Relaxed structures from a DFT study of these cases:
- a 2-atom Sn cluster on bare α-Al2O3(0001)
- a single Sn adatom on bare α-Al2O3(0001)
- a 3-atom Sn cluster on bare α-Al2O3(0001)
- a 4-atom Sn cluster on bare α-Al2O3(0001)
- a 5-atom Sn cluster on bare α-Al2O3(0001)
- a 6-atom Sn cluster on bare α-Al2O3(0001)

They can include metastable forms and reference structures, such as a clean host or a free molecule. Learned potentials proposed many of the starting structures, and made any amorphous part.

A slab (Al56O84Sn), relaxed in r2SCAN+rVV10 with the first 35 atoms held:
141
Lattice="12.5758 0 0 -6.2879 10.891 0 0 0 25.3" pbc="T T F"
Al 0.001 0 2
Al 8.085 1.556 2
Al 3.594 3.112 2
Al -0.897 4.668 2
Al 7.187 6.224 2
Al 2.696 7.78 2
Al -1.796 9.336 2
O 11.002 0.59 2.137
O 1.299 1.069 2.137
O 3.871 1.453 2.137
O 6.511 2.146 2.137
O 9.383 2.625 2.137
O -0.621 3.009 2.137
O 2.019 3.702 2.137
O 4.892 4.181 2.137
O 7.464 4.565 2.137
O -2.472 5.258 2.137
O 0.401 5.737 2.137
O 2.972 6.121 2.137
O 5.612 6.814 2.137
O -4.091 7.293 2.137
O -1.519 7.677 2.137
O 1.121 8.369 2.137
O 3.994 8.848 2.137
O 6.565 9.233 2.137
O -3.37 9.925 2.137
O -0.498 10.404 2.137
O 2.074 10.789 2.137
Al 5.39 1.038 3.002
Al 0.899 2.593 3.002
Al 8.984 4.149 3.002
Al 4.492 5.705 3.002
Al 0.001 7.261 3.002
Al -4.49 8.817 3.002
Al 3.594 10.373 3.002
Al 2.697 0.516 3.282
Al 10.779 2.075 3.282
Al 6.29 3.632 3.284
Al 1.798 5.187 3.279
Al -2.693 6.744 3.285
Al 5.392 8.298 3.281
Al 0.896 9.854 3.282
O 4.279 0.06 4.284
O 6.794 0.561 4.287
O 9.592 0.936 4.285
O -0.216 1.617 4.286
O 2.301 2.114 4.278
O 5.107 2.483 4.275
O 7.871 3.175 4.287
O 10.389 3.67 4.289
O 0.607 4.04 4.279
O 3.378 4.726 4.278
O 5.895 5.228 4.282
O 8.695 5.6 4.288
O -1.115 6.287 4.282
O 1.396 6.785 4.269
O 4.207 7.159 4.271
O 6.974 7.845 4.279
O -3.093 8.343 4.277
O -0.287 8.716 4.282
O 2.481 9.403 4.273
O 4.995 9.9 4.279
O -4.78 10.272 4.282
Al 2.691 7.78 5.139
Al 8.084 1.559 5.184
Al 3.606 3.106 5.163
Al -0.897 4.675 5.176
Al 7.185 6.231 5.184
Al -1.8 9.331 5.181
Al 6.287 10.885 5.181
Al 5.396 1.03 5.586
Al 0.896 2.582 5.562
Al 8.98 4.155 5.589
Al 4.502 5.704 5.599
Al -0.006 7.273 5.607
Al -4.488 8.816 5.584
Al 3.592 10.379 5.579
O 2.963 6.342 6.426
O 8.378 0.1 6.493
O 11.172 0.479 6.482
O 1.113 0.983 6.486
O 3.885 1.656 6.475
O 6.681 2.031 6.491
O 9.199 2.538 6.488
O -0.579 3.217 6.516
O 2.18 3.578 6.462
O 4.703 4.068 6.458
O 7.467 4.773 6.494
O -2.291 5.144 6.482
O 0.224 5.633 6.459
O 5.799 6.708 6.461
O 8.3 7.204 6.487
O -1.525 7.895 6.461
O 1.311 8.263 6.463
O 3.818 8.761 6.462
O 6.577 9.441 6.48
O -3.2 9.813 6.483
O -0.678 10.306 6.49
Al 1.812 5.187 7.357
Al 2.703 0.513 7.479
Al 10.776 2.082 7.488
Al 6.271 3.648 7.494
Al -2.688 6.751 7.48
Al 5.392 8.284 7.471
Al 0.891 9.829 7.494
Al 3.605 3.119 7.74
Al 2.715 7.798 7.683
Al 8.075 1.558 7.766
Al -0.887 4.704 7.771
Al 7.161 6.219 7.774
Al -1.78 9.315 7.766
Al 6.284 10.887 7.763
O 3.188 4.676 8.54
O 6.965 0.438 8.634
O 9.599 1.149 8.632
O -0.404 1.525 8.624
O 2.476 2.019 8.607
Al 0.892 2.605 8.638
O 5.104 2.699 8.634
O 7.679 3.089 8.63
O -2.006 3.577 8.628
O 6.013 5.134 8.641
O 8.699 5.811 8.624
O -1.28 6.223 8.607
O 1.561 6.699 8.583
O 4.2 7.336 8.575
O 6.778 7.751 8.632
O -2.915 8.227 8.635
O -0.268 8.878 8.629
O 2.305 9.28 8.632
O 5.161 9.775 8.618
O -4.768 10.477 8.623
O -2.191 10.852 8.624
O 0.659 4.296 8.658
Al -4.492 8.816 8.747
Al 3.589 10.377 8.734
Al 5.39 1.036 8.752
Al 8.986 4.154 8.755
Al 4.462 5.716 9.079
Al -0.044 7.265 9.163
Sn 2.025 6.126 10.608

A slab (Al56O84Sn), relaxed in r2SCAN+rVV10 with the first 35 atoms held:
141
Lattice="12.5758 0 0 -6.2879 10.891 0 0 0 25.3" pbc="T T F"
Al 0.001 0 2
Al 8.085 1.556 2
Al 3.594 3.112 2
Al -0.897 4.668 2
Al 7.187 6.224 2
Al 2.696 7.78 2
Al -1.796 9.336 2
O 11.002 0.59 2.137
O 1.299 1.069 2.137
O 3.871 1.453 2.137
O 6.511 2.146 2.137
O 9.383 2.625 2.137
O -0.621 3.009 2.137
O 2.019 3.702 2.137
O 4.892 4.181 2.137
O 7.464 4.565 2.137
O -2.472 5.258 2.137
O 0.401 5.737 2.137
O 2.972 6.121 2.137
O 5.612 6.814 2.137
O -4.091 7.293 2.137
O -1.519 7.677 2.137
O 1.121 8.369 2.137
O 3.994 8.848 2.137
O 6.565 9.233 2.137
O -3.37 9.925 2.137
O -0.498 10.404 2.137
O 2.074 10.789 2.137
Al 5.39 1.038 3.002
Al 0.899 2.593 3.002
Al 8.984 4.149 3.002
Al 4.492 5.705 3.002
Al 0.001 7.261 3.002
Al -4.49 8.817 3.002
Al 3.594 10.373 3.002
Al 2.697 0.518 3.282
Al 10.778 2.075 3.284
Al 6.29 3.628 3.283
Al 1.796 5.187 3.284
Al -2.693 6.744 3.285
Al 5.391 8.299 3.28
Al 0.899 9.856 3.287
O 4.279 0.066 4.279
O 6.788 0.564 4.277
O 9.594 0.937 4.283
O -0.214 1.623 4.274
O 2.3 2.12 4.28
O 5.101 2.494 4.284
O 7.872 3.172 4.285
O 10.388 3.672 4.287
O 0.61 4.048 4.285
O 3.377 4.729 4.287
O 5.894 5.226 4.278
O 8.701 5.595 4.276
O -1.111 6.287 4.287
O 1.407 6.781 4.291
O 4.2 7.152 4.28
O 6.97 7.837 4.278
O -3.087 8.34 4.282
O -0.287 8.712 4.289
O 2.478 9.399 4.282
O 4.989 9.896 4.269
O -4.775 10.271 4.271
Al 12.572 0 5.139
Al 8.081 1.552 5.181
Al 3.591 3.105 5.181
Al -0.898 4.67 5.184
Al 7.2 6.217 5.163
Al 2.696 7.789 5.176
Al -1.797 9.343 5.184
Al 5.393 1.037 5.586
Al 0.897 2.599 5.581
Al 8.989 4.141 5.588
Al 4.489 5.693 5.56
Al -0.003 7.266 5.591
Al -4.48 8.815 5.601
Al 3.587 10.386 5.608
O 6.556 9.454 6.425
O 8.356 0.115 6.462
O 11.192 0.483 6.464
O 1.123 0.98 6.462
O 3.882 1.662 6.48
O 6.681 2.034 6.483
O 9.204 2.526 6.491
O -0.606 3.211 6.494
O 2.189 3.59 6.482
O 4.706 4.097 6.489
O 7.478 4.767 6.476
O -2.302 5.143 6.491
O 0.217 5.648 6.488
O 3.018 6.326 6.522
O 5.771 6.689 6.464
O 8.296 7.18 6.459
O -1.516 7.884 6.495
O 1.303 8.256 6.482
O 3.816 8.745 6.458
O -3.184 9.82 6.461
O -0.683 10.316 6.487
Al 5.405 8.301 7.355
Al 2.697 0.503 7.471
Al 10.773 2.049 7.495
Al 6.297 3.624 7.481
Al 1.792 5.191 7.49
Al -2.712 6.761 7.496
Al 0.904 9.863 7.48
Al 0.022 0.019 7.683
Al 7.199 6.231 7.741
Al 8.101 1.535 7.767
Al 3.589 3.106 7.765
Al -0.909 4.67 7.766
Al 2.706 7.816 7.772
Al -1.823 9.33 7.774
O 6.78 7.789 8.539
O 6.966 0.448 8.636
O 9.614 1.098 8.632
O -0.39 1.5 8.633
O 2.465 1.995 8.62
O 5.113 2.697 8.624
O 7.69 3.072 8.625
O -2.018 3.549 8.636
O 0.615 4.259 8.633
O 3.187 4.636 8.624
O 6.069 5.131 8.606
Al 4.483 5.717 8.61
O 8.697 5.811 8.636
O -1.304 6.2 8.632
O 1.586 6.689 8.629
O -2.971 8.246 8.642
O -0.284 8.922 8.625
O 2.312 9.334 8.607
O 5.156 9.812 8.583
O -4.782 10.447 8.574
O -2.204 10.862 8.633
Al 0.894 2.597 8.74
O 4.253 7.409 8.658
Al 5.389 1.037 8.752
Al 8.983 4.148 8.756
Al 0.002 7.265 8.761
Al -4.521 8.828 9.089
Al 3.551 10.375 9.161
Sn 5.62 9.207 10.598

A slab (Al56O84Sn), relaxed in PBEsol with the first 35 atoms held:
141
Lattice="12.5758 0 0 -6.2879 10.891 0 0 0 25.3" pbc="T T F"
Al 0.001 0 2
Al 8.085 1.556 2
Al 3.594 3.112 2
Al -0.897 4.668 2
Al 7.187 6.224 2
Al 2.696 7.78 2
Al -1.796 9.336 2
O 11.002 0.59 2.137
O 1.299 1.069 2.137
O 3.871 1.453 2.137
O 6.511 2.146 2.137
O 9.383 2.625 2.137
O -0.621 3.009 2.137
O 2.019 3.702 2.137
O 4.892 4.181 2.137
O 7.464 4.565 2.137
O -2.472 5.258 2.137
O 0.401 5.737 2.137
O 2.972 6.121 2.137
O 5.612 6.814 2.137
O -4.091 7.293 2.137
O -1.519 7.677 2.137
O 1.121 8.369 2.137
O 3.994 8.848 2.137
O 6.565 9.233 2.137
O -3.37 9.925 2.137
O -0.498 10.404 2.137
O 2.074 10.789 2.137
Al 5.39 1.038 3.002
Al 0.899 2.593 3.002
Al 8.984 4.149 3.002
Al 4.492 5.705 3.002
Al 0.001 7.261 3.002
Al -4.49 8.817 3.002
Al 3.594 10.373 3.002
Al 2.697 0.518 3.293
Al 10.777 2.075 3.295
Al 6.29 3.628 3.294
Al 1.796 5.187 3.296
Al -2.693 6.744 3.297
Al 5.391 8.299 3.291
Al 0.899 9.856 3.298
O 4.277 0.069 4.289
O 6.786 0.561 4.287
O 9.596 0.938 4.292
O -0.215 1.626 4.283
O 2.3 2.118 4.29
O 5.103 2.496 4.294
O 7.87 3.173 4.295
O 10.388 3.669 4.298
O 0.612 4.049 4.296
O 3.375 4.73 4.297
O 5.895 5.223 4.288
O 8.705 5.594 4.285
O -1.113 6.288 4.298
O 1.407 6.779 4.302
O 4.203 7.152 4.29
O 6.968 7.839 4.288
O -3.088 8.337 4.293
O -0.285 8.713 4.299
O 2.475 9.401 4.292
O 4.987 9.893 4.278
O -4.772 10.271 4.281
Al 12.571 0 5.15
Al 8.08 1.551 5.194
Al 3.591 3.105 5.195
Al -0.898 4.67 5.198
Al 7.201 6.217 5.176
Al 2.697 7.789 5.19
Al -1.798 9.344 5.197
Al 5.393 1.038 5.598
Al 0.897 2.599 5.593
Al 8.989 4.14 5.601
Al 4.489 5.693 5.571
Al -0.003 7.267 5.604
Al -4.48 8.816 5.617
Al 3.587 10.387 5.623
O 6.556 9.454 6.441
O 8.355 0.115 6.48
O 11.193 0.485 6.479
O 1.126 0.982 6.481
O 3.884 1.662 6.501
O 6.679 2.033 6.504
O 9.204 2.526 6.513
O -0.603 3.21 6.515
O 2.187 3.59 6.503
O 4.706 4.1 6.51
O 7.48 4.765 6.496
O -2.304 5.141 6.513
O 0.217 5.651 6.509
O 3.024 6.324 6.546
O 5.768 6.687 6.485
O 8.295 7.178 6.476
O -1.515 7.883 6.516
O 1.301 8.255 6.504
O 3.814 8.745 6.476
O -3.183 9.821 6.479
O -0.683 10.319 6.508
Al 5.404 8.304 7.38
Al 2.697 0.502 7.499
Al 10.773 2.046 7.522
Al 6.298 3.624 7.509
Al 1.792 5.192 7.518
Al -2.715 6.761 7.522
Al 0.905 9.864 7.507
Al 0.022 0.018 7.708
Al 8.102 1.533 7.794
Al 3.588 3.107 7.793
Al -0.909 4.669 7.793
Al 7.199 6.231 7.766
Al 2.708 7.819 7.8
Al -1.826 9.331 7.801
O 6.074 5.127 8.638
Al 4.483 5.718 8.583
O 6.773 7.787 8.571
O 2.304 9.332 8.644
O 5.153 9.81 8.602
O -4.782 10.454 8.61
O 6.974 0.441 8.673
Al 5.389 1.036 8.735
O 9.615 1.102 8.667
O -0.397 1.496 8.665
O 2.472 1.989 8.655
Al 0.893 2.599 8.72
O 5.114 2.707 8.659
O 7.682 3.066 8.66
O -2.01 3.541 8.67
Al 8.983 4.147 8.738
O 0.616 4.271 8.67
O 3.181 4.634 8.659
O 8.698 5.82 8.671
O -1.315 6.197 8.666
O 1.595 6.685 8.663
Al 0.002 7.265 8.744
O 4.258 7.418 8.693
O -2.966 8.241 8.677
O -0.284 8.932 8.658
O -2.214 10.859 8.669
Al -4.522 8.828 9.124
Al 3.55 10.373 9.2
Sn 5.616 9.164 10.615

A slab (Al56O84Sn), relaxed in rev-vdW-DF2 with the first 35 atoms held:
141
Lattice="12.5758 0 0 -6.2879 10.891 0 0 0 25.3" pbc="T T F"
Al 0.001 0 2
Al 8.085 1.556 2
Al 3.594 3.112 2
Al -0.897 4.668 2
Al 7.187 6.224 2
Al 2.696 7.78 2
Al -1.796 9.336 2
O 11.002 0.59 2.137
O 1.299 1.069 2.137
O 3.871 1.453 2.137
O 6.511 2.146 2.137
O 9.383 2.625 2.137
O -0.621 3.009 2.137
O 2.019 3.702 2.137
O 4.892 4.181 2.137
O 7.464 4.565 2.137
O -2.472 5.258 2.137
O 0.401 5.737 2.137
O 2.972 6.121 2.137
O 5.612 6.814 2.137
O -4.091 7.293 2.137
O -1.519 7.677 2.137
O 1.121 8.369 2.137
O 3.994 8.848 2.137
O 6.565 9.233 2.137
O -3.37 9.925 2.137
O -0.498 10.404 2.137
O 2.074 10.789 2.137
Al 5.39 1.038 3.002
Al 0.899 2.593 3.002
Al 8.984 4.149 3.002
Al 4.492 5.705 3.002
Al 0.001 7.261 3.002
Al -4.49 8.817 3.002
Al 3.594 10.373 3.002
Al 2.697 0.518 3.302
Al 10.777 2.075 3.303
Al 6.29 3.628 3.303
Al 1.796 5.187 3.304
Al -2.693 6.744 3.304
Al 5.391 8.299 3.299
Al 0.899 9.855 3.306
O 4.277 0.067 4.298
O 6.788 0.562 4.297
O 9.596 0.938 4.302
O -0.216 1.624 4.293
O 2.3 2.117 4.299
O 5.103 2.495 4.303
O 7.87 3.173 4.303
O 10.388 3.67 4.306
O 0.612 4.049 4.304
O 3.375 4.73 4.306
O 5.895 5.223 4.298
O 8.703 5.597 4.295
O -1.113 6.287 4.306
O 1.408 6.779 4.31
O 4.203 7.154 4.3
O 6.968 7.838 4.297
O -3.087 8.337 4.301
O -0.285 8.713 4.307
O 2.476 9.4 4.301
O 4.99 9.894 4.288
O -4.774 10.272 4.29
Al 12.573 0 5.164
Al 8.081 1.553 5.205
Al 3.591 3.105 5.205
Al -0.899 4.67 5.208
Al 7.199 6.218 5.188
Al 2.696 7.788 5.2
Al -1.796 9.342 5.207
Al 5.393 1.037 5.618
Al 0.896 2.599 5.614
Al 8.989 4.142 5.621
Al 4.489 5.694 5.595
Al -0.003 7.266 5.623
Al -4.479 8.816 5.631
Al 3.587 10.386 5.638
O 8.354 0.113 6.499
O 11.191 0.486 6.501
O 1.125 0.979 6.5
O 3.879 1.66 6.518
O 6.681 2.037 6.52
O 9.206 2.526 6.528
O -0.61 3.21 6.531
O 2.189 3.594 6.52
O 4.709 4.093 6.526
O 7.475 4.768 6.513
O -2.301 5.147 6.529
O 0.22 5.646 6.525
O 5.772 6.692 6.503
O 8.298 7.181 6.497
O -1.517 7.882 6.531
O 1.302 8.258 6.519
O 3.819 8.744 6.496
O 6.557 9.452 6.463
O -3.184 9.821 6.499
O -0.68 10.313 6.524
O 3.014 6.326 6.559
Al 5.406 8.302 7.403
Al 2.696 0.502 7.516
Al 10.772 2.05 7.539
Al 6.297 3.625 7.522
Al 1.792 5.192 7.532
Al -2.71 6.76 7.538
Al 0.904 9.862 7.522
Al 0.02 0.017 7.734
Al 8.101 1.536 7.812
Al 3.588 3.105 7.81
Al -0.908 4.669 7.811
Al 7.199 6.232 7.788
Al 2.706 7.817 7.819
Al -1.821 9.33 7.82
O 6.779 7.789 8.603
O 5.15 9.812 8.643
O -4.782 10.449 8.636
O 6.97 0.446 8.699
O 9.612 1.105 8.691
O -0.394 1.498 8.696
O 2.471 1.992 8.685
O 5.113 2.703 8.687
O 7.685 3.07 8.688
O -2.013 3.547 8.699
O 0.616 4.264 8.695
O 3.182 4.631 8.688
O 6.075 5.128 8.671
Al 4.484 5.714 8.705
O 8.698 5.816 8.699
O -1.307 6.197 8.695
O 1.592 6.686 8.693
O 4.252 7.413 8.726
O -2.962 8.241 8.7
O -0.284 8.928 8.689
O 2.307 9.333 8.667
O -2.209 10.859 8.696
Al 5.388 1.037 8.836
Al 0.894 2.597 8.824
Al 8.983 4.148 8.841
Al 0.004 7.265 8.845
Al -4.513 8.827 9.162
Al 3.543 10.379 9.239
Sn 5.618 9.169 10.681

A slab (Al56O84Sn2), relaxed in r2SCAN+rVV10 with the first 35 atoms held:
142
Lattice="12.5758 0 0 -6.2879 10.891 0 0 0 25.3" pbc="T T F"
Al 0.001 0 2
Al 8.085 1.556 2
Al 3.594 3.112 2
Al -0.897 4.668 2
Al 7.187 6.224 2
Al 2.696 7.78 2
Al -1.796 9.336 2
O 11.002 0.59 2.137
O 1.299 1.069 2.137
O 3.871 1.453 2.137
O 6.511 2.146 2.137
O 9.383 2.625 2.137
O -0.621 3.009 2.137
O 2.019 3.702 2.137
O 4.892 4.181 2.137
O 7.464 4.565 2.137
O -2.472 5.258 2.137
O 0.401 5.737 2.137
O 2.972 6.121 2.137
O 5.612 6.814 2.137
O -4.091 7.293 2.137
O -1.519 7.677 2.137
O 1.121 8.369 2.137
O 3.994 8.848 2.137
O 6.565 9.233 2.137
O -3.37 9.925 2.137
O -0.498 10.404 2.137
O 2.074 10.789 2.137
Al 5.39 1.038 3.002
Al 0.899 2.593 3.002
Al 8.984 4.149 3.002
Al 4.492 5.705 3.002
Al 0.001 7.261 3.002
Al -4.49 8.817 3.002
Al 3.594 10.373 3.002
Al 2.697 0.52 3.279
Al 10.777 2.075 3.279
Al 6.288 3.63 3.281
Al 1.798 5.186 3.282
Al -2.693 6.742 3.281
Al 5.389 8.298 3.278
Al 0.9 9.854 3.282
O 4.275 0.058 4.28
O 6.787 0.562 4.274
O 9.594 0.935 4.278
O -0.213 1.625 4.271
O 2.3 2.119 4.28
O 5.1 2.485 4.273
O 7.871 3.174 4.279
O 10.386 3.677 4.282
O 0.609 4.048 4.283
O 3.376 4.73 4.28
O 5.893 5.228 4.28
O 8.698 5.607 4.283
O -1.112 6.285 4.284
O 1.4 6.783 4.28
O 4.206 7.154 4.278
O 6.979 7.842 4.28
O -3.089 8.339 4.287
O -0.289 8.711 4.283
O 2.481 9.396 4.278
O 4.997 9.895 4.274
O -4.778 10.268 4.28
Al -0.004 0.01 5.145
Al 8.08 1.552 5.176
Al 3.598 3.112 5.174
Al -0.897 4.67 5.184
Al 7.186 6.221 5.168
Al 2.696 7.776 5.165
Al -1.792 9.336 5.183
Al 5.39 1.033 5.579
Al 0.901 2.601 5.58
Al 8.986 4.145 5.58
Al 4.489 5.697 5.602
Al 0.001 7.262 5.584
Al -4.481 8.817 5.579
Al 3.584 10.382 5.604
O 11.196 0.482 6.447
O 8.352 0.112 6.451
O 1.118 0.973 6.463
O 3.881 1.653 6.476
O 6.677 2.029 6.476
O 9.199 2.531 6.476
O -0.607 3.212 6.487
O 2.19 3.59 6.483
O 4.704 4.066 6.454
O 7.478 4.775 6.467
O -2.303 5.144 6.488
O 0.219 5.649 6.49
O 2.986 6.342 6.48
O 5.8 6.718 6.46
O 8.284 7.215 6.515
O -1.51 7.88 6.487
O 1.297 8.256 6.48
O 3.817 8.743 6.455
O 6.575 9.428 6.472
O -3.197 9.809 6.479
O -0.683 10.309 6.484
Al 5.378 8.306 7.369
Al 2.7 0.517 7.467
Al 10.764 2.052 7.483
Al 6.28 3.622 7.46
Al 1.817 5.195 7.486
Al -2.698 6.74 7.491
Al 0.923 9.858 7.483
Al -0.008 0.014 7.696
Al 7.166 6.204 7.746
Al 2.7 7.797 7.742
Al 8.096 1.536 7.755
Al 3.597 3.117 7.751
Al -0.897 4.662 7.764
Al -1.79 9.331 7.763
O 6.967 0.441 8.631
O 9.61 1.097 8.593
O -0.39 1.512 8.621
O 2.473 1.997 8.613
O 5.11 2.692 8.625
O 7.682 3.071 8.611
O -2.02 3.55 8.628
O 0.627 4.259 8.632
O 3.204 4.636 8.623
O 6.039 5.103 8.568
O 8.686 5.805 8.632
O -1.297 6.191 8.632
O 1.601 6.683 8.638
O 4.257 7.34 8.606
O -2.922 8.227 8.638
O -0.266 8.915 8.624
O 2.336 9.317 8.604
O 5.15 9.812 8.606
O -4.793 10.463 8.595
O -2.203 10.854 8.627
O 6.745 7.739 8.699
Al 5.389 1.032 8.752
Al 0.903 2.599 8.757
Al 8.978 4.141 8.755
Al 0.012 7.255 8.754
Al -4.491 8.816 8.823
Al 4.5 5.63 9.087
Al 3.557 10.384 9.178
Sn 5.177 7.651 10.669
Sn 5.621 10.379 10.985

A slab (Al56O84Sn2), relaxed in r2SCAN+rVV10 with the first 35 atoms held:
142
Lattice="12.5758 0 0 -6.2879 10.891 0 0 0 25.3" pbc="T T F"
Al 0.001 0 2
Al 8.085 1.556 2
Al 3.594 3.112 2
Al -0.897 4.668 2
Al 7.187 6.224 2
Al 2.696 7.78 2
Al -1.796 9.336 2
O 11.002 0.59 2.137
O 1.299 1.069 2.137
O 3.871 1.453 2.137
O 6.511 2.146 2.137
O 9.383 2.625 2.137
O -0.621 3.009 2.137
O 2.019 3.702 2.137
O 4.892 4.181 2.137
O 7.464 4.565 2.137
O -2.472 5.258 2.137
O 0.401 5.737 2.137
O 2.972 6.121 2.137
O 5.612 6.814 2.137
O -4.091 7.293 2.137
O -1.519 7.677 2.137
O 1.121 8.369 2.137
O 3.994 8.848 2.137
O 6.565 9.233 2.137
O -3.37 9.925 2.137
O -0.498 10.404 2.137
O 2.074 10.789 2.137
Al 5.39 1.038 3.002
Al 0.899 2.593 3.002
Al 8.984 4.149 3.002
Al 4.492 5.705 3.002
Al 0.001 7.261 3.002
Al -4.49 8.817 3.002
Al 3.594 10.373 3.002
Al 2.696 0.52 3.279
Al 10.78 2.076 3.28
Al 6.289 3.63 3.282
Al 1.797 5.188 3.282
Al -2.693 6.74 3.28
Al 5.39 8.297 3.281
Al 0.899 9.855 3.28
O 4.277 0.061 4.277
O 6.792 0.558 4.282
O 9.594 0.934 4.28
O -0.216 1.616 4.28
O 2.298 2.117 4.277
O 5.102 2.489 4.278
O 7.875 3.177 4.275
O 10.387 3.674 4.28
O 0.61 4.042 4.275
O 3.377 4.729 4.282
O 5.894 5.23 4.281
O 8.695 5.603 4.282
O -1.114 6.287 4.28
O 1.403 6.787 4.283
O 4.203 7.158 4.283
O 6.972 7.84 4.284
O -3.094 8.341 4.277
O -0.284 8.711 4.274
O 2.483 9.397 4.28
O 4.995 9.895 4.281
O -4.781 10.268 4.283
Al -1.79 9.331 5.141
Al 12.572 0 5.176
Al 8.085 1.562 5.173
Al 3.594 3.11 5.174
Al -0.894 4.67 5.174
Al 7.187 6.221 5.18
Al 2.692 7.781 5.179
Al 5.399 1.042 5.605
Al 0.896 2.598 5.574
Al 8.986 4.149 5.58
Al 4.49 5.704 5.582
Al 0.001 7.255 5.606
Al -4.497 8.812 5.583
Al 3.593 10.373 5.578
O 8.376 0.101 6.476
O 11.174 0.471 6.481
O 1.11 0.976 6.473
O 3.869 1.659 6.455
O 6.705 2.043 6.452
O 9.202 2.534 6.479
O -0.605 3.208 6.482
O 2.187 3.579 6.485
O 4.707 4.085 6.474
O 7.481 4.772 6.484
O -2.298 5.144 6.477
O 0.219 5.623 6.457
O 2.98 6.33 6.478
O 5.785 6.699 6.483
O 8.305 7.204 6.486
O -1.521 7.895 6.46
O 1.286 8.271 6.483
O 3.802 8.762 6.49
O 6.576 9.438 6.484
O -3.196 9.824 6.467
O -0.687 10.29 6.472
Al 2.693 0.533 7.413
Al 10.776 2.074 7.477
Al 6.288 3.613 7.475
Al 1.793 5.186 7.472
Al -2.674 6.741 7.473
Al 5.384 8.292 7.481
Al 0.895 9.872 7.453
Al -1.808 9.336 7.683
Al 8.067 1.553 7.753
Al 3.616 3.094 7.757
Al -0.89 4.678 7.75
Al 7.191 6.219 7.761
Al 2.67 7.777 7.762
Al 6.288 10.883 7.758
O 6.935 0.441 8.595
O 9.596 1.135 8.616
O -0.394 1.516 8.623
O 2.475 1.982 8.614
O 5.133 2.661 8.593
O 7.688 3.076 8.632
O -2.011 3.562 8.62
O 0.623 4.257 8.631
O 3.196 4.621 8.618
O 6.066 5.11 8.621
O 8.718 5.815 8.628
O -1.275 6.207 8.599
O 1.563 6.665 8.614
O 4.203 7.361 8.622
O 6.785 7.743 8.635
O -2.903 8.247 8.619
O 2.264 9.303 8.637
O 5.166 9.78 8.63
O -4.74 10.467 8.609
O -2.168 10.883 8.623
Al 0.899 2.597 8.733
O -0.333 8.885 8.666
Al 3.582 10.364 8.742
Al 8.988 4.15 8.751
Al 4.488 5.699 8.757
Al -4.493 8.802 8.825
Al 0.024 7.192 9.101
Al 5.442 1.073 9.157
Sn 3.499 0.181 10.878
Sn -0.88 9.016 10.863
